Relaxed structures: ScAgSSe

In ScAgSSe, every Ag atom was replaced by Li or Na. Each began in the structure of ScAgSSe, and the atoms and the lattice relaxed within its symmetry.

ScAgSSe (R3m), relaxed in HSE06 (VASP):
{"group": "R3m", "cell": {"a": 3.863, "c": 20.895}, "sites": [["Ag", "3a", 0, 0, 0.9992], ["S", "3a", 0, 0, 0.8822], ["Sc", "3a", 0, 0, 0.1549], ["Se", "3a", 0, 0, 0.4108]]}

ScAgSSe (R3m), relaxed in PBEsol (Quantum ESPRESSO):
{"group": "R3m", "cell": {"a": 3.821, "c": 20.445}, "sites": [["Ag", "3a", 0, 0, 0.9997], ["S", "3a", 0, 0, 0.1169], ["Sc", "3a", 0, 0, 0.8452], ["Se", "3a", 0, 0, 0.5911]]}

ScAgSSe (R3m), relaxed in LDA (VASP):
{"group": "R3m", "cell": {"a": 3.788, "c": 20.204}, "sites": [["Ag", "3a", 0, 0, 0.9993], ["S", "3a", 0, 0, 0.1164], ["Sc", "3a", 0, 0, 0.8454], ["Se", "3a", 0, 0, 0.5918]]}

ScAgSSe (R3m), relaxed in r2SCAN-L (VASP):
{"group": "R3m", "cell": {"a": 3.844, "c": 21.023}, "sites": [["Ag", "3a", 0, 0, 0.9984], ["S", "3a", 0, 0, 0.8823], ["Sc", "3a", 0, 0, 0.1551], ["Se", "3a", 0, 0, 0.4113]]}

ScLiSSe (R3m), relaxed in HSE06 (VASP):
{"group": "R3m", "cell": {"a": 3.807, "c": 20.247}, "sites": [["Li", "3a", 0, 0, 0.998], ["S", "3a", 0, 0, 0.1151], ["Sc", "3a", 0, 0, 0.8451], ["Se", "3a", 0, 0, 0.5947]]}

ScLiSSe (R3m), relaxed in PBEsol (Quantum ESPRESSO):
{"group": "R3m", "cell": {"a": 3.767, "c": 20.189}, "sites": [["Li", "3a", 0, 0, 0.998], ["S", "3a", 0, 0, 0.1151], ["Sc", "3a", 0, 0, 0.8451], ["Se", "3a", 0, 0, 0.5947]]}

ScLiSSe (R3m), relaxed in LDA (VASP):
{"group": "R3m", "cell": {"a": 3.73, "c": 19.95}, "sites": [["Li", "3a", 0, 0, 0.9978], ["S", "3a", 0, 0, 0.1146], ["Sc", "3a", 0, 0, 0.8452], ["Se", "3a", 0, 0, 0.5953]]}

ScLiSSe (R3m), relaxed in r2SCAN-L (VASP):
{"group": "R3m", "cell": {"a": 3.798, "c": 20.119}, "sites": [["Li", "3a", 0, 0, 0.0027], ["S", "3a", 0, 0, 0.8852], ["Sc", "3a", 0, 0, 0.1549], ["Se", "3a", 0, 0, 0.4044]]}

ScNaSSe (R3m), unstable to distortion according to a learned potential, relaxed in HSE06 (VASP):
{"group": "R3m", "cell": {"a": 3.87, "c": 22.198}, "sites": [["Na", "3a", 0, 0, 0.9991], ["S", "3a", 0, 0, 0.8786], ["Sc", "3a", 0, 0, 0.1546], ["Se", "3a", 0, 0, 0.4148]]}

ScNaSSe (R3m), unstable to distortion according to a learned potential, relaxed in PBEsol (Quantum ESPRESSO):
{"group": "R3m", "cell": {"a": 3.828, "c": 22.149}, "sites": [["Na", "3a", 0, 0, 0.9988], ["S", "3a", 0, 0, 0.8785], ["Sc", "3a", 0, 0, 0.1548], ["Se", "3a", 0, 0, 0.4151]]}

ScNaSSe (R3m), unstable to distortion according to a learned potential, relaxed in LDA (VASP):
{"group": "R3m", "cell": {"a": 3.789, "c": 21.854}, "sites": [["Na", "3a", 0, 0, 0.9989], ["S", "3a", 0, 0, 0.879], ["Sc", "3a", 0, 0, 0.1547], ["Se", "3a", 0, 0, 0.4144]]}

ScNaSSe (R3m), unstable to distortion according to a learned potential, relaxed in r2SCAN-L (VASP):
{"group": "R3m", "cell": {"a": 3.858, "c": 22.074}, "sites": [["Na", "3a", 0, 0, 0.0008], ["S", "3a", 0, 0, 0.121], ["Sc", "3a", 0, 0, 0.8452], ["Se", "3a", 0, 0, 0.5859]]}

ScNaSSe (R3m), held on the lattice of ScAgSSe, relaxed in HSE06 (VASP):
{"group": "R3m", "cell": {"a": 3.863, "c": 20.896}, "sites": [["Na", "3a", 0, 0, 0.0001], ["S", "3a", 0, 0, 0.1207], ["Sc", "3a", 0, 0, 0.8449], ["Se", "3a", 0, 0, 0.5873]]}

ScNaSSe (R3m), held on the lattice of ScAgSSe, relaxed in PBEsol (Quantum ESPRESSO):
{"group": "R3m", "cell": {"a": 3.821, "c": 20.445}, "sites": [["Na", "3a", 0, 0, 0], ["S", "3a", 0, 0, 0.8791], ["Sc", "3a", 0, 0, 0.1555], ["Se", "3a", 0, 0, 0.4124]]}

ScNaSSe (R3m), held on the lattice of ScAgSSe, relaxed in LDA (VASP):
{"group": "R3m", "cell": {"a": 3.788, "c": 20.204}, "sites": [["Na", "3a", 0, 0, 0.9997], ["S", "3a", 0, 0, 0.1205], ["Sc", "3a", 0, 0, 0.8445], ["Se", "3a", 0, 0, 0.5882]]}

ScNaSSe (R3m), held on the lattice of ScAgSSe, relaxed in r2SCAN-L (VASP):
{"group": "R3m", "cell": {"a": 3.844, "c": 21.022}, "sites": [["Na", "3a", 0, 0, 0], ["S", "3a", 0, 0, 0.8797], ["Sc", "3a", 0, 0, 0.1551], ["Se", "3a", 0, 0, 0.4123]]}
